Relaxed surfaces of IrKO2 (P63/mmc)

Miller indices refer to the conventional cell with roughly a = 3.2 Å, c = 11.5 Å. A slab's termination, or an adsorbate's site, needn't be the most stable one. Unless it was free, the lattice is the bulk crystal's, which may come from another functional.

A (0001) slab (4 Ir, 4 K and 8 O atoms), relaxed in r2SCAN:
16
Lattice="3.2734 0 0 0 5.6698 0 0 0 26.6586" pbc="T T F"
K 1.637 4.735 7.996
O 1.637 0.957 9.668
O 0 3.765 9.659
Ir 0 0.008 10.553
Ir 1.637 2.824 10.555
O 1.637 4.726 11.448
O 0 1.886 11.452
K 1.637 0.944 13.338
K 0 3.778 13.321
O 0 1.891 15.211
O 1.637 4.721 15.207
Ir 1.637 2.843 16.105
Ir 0 5.659 16.104
O 1.637 0.93 17
O 0 3.792 16.99
K 0 1.9 18.662

A (0001) slab (2 Ir, 2 K and 4 O atoms), relaxed in r2SCAN with the first 3 atoms held:
8
Lattice="3.2734 0 0 -1.6367 2.8349 0 0 0 24.7813" pbc="T T F"
K 0 1.89 11.452
O 1.637 0.945 13.329
Ir 0 0 14.227
O 0 1.89 7.939
Ir 0 0 8.734
O 1.637 0.945 9.65
O 0 1.89 15.134
K 1.637 0.945 16.914
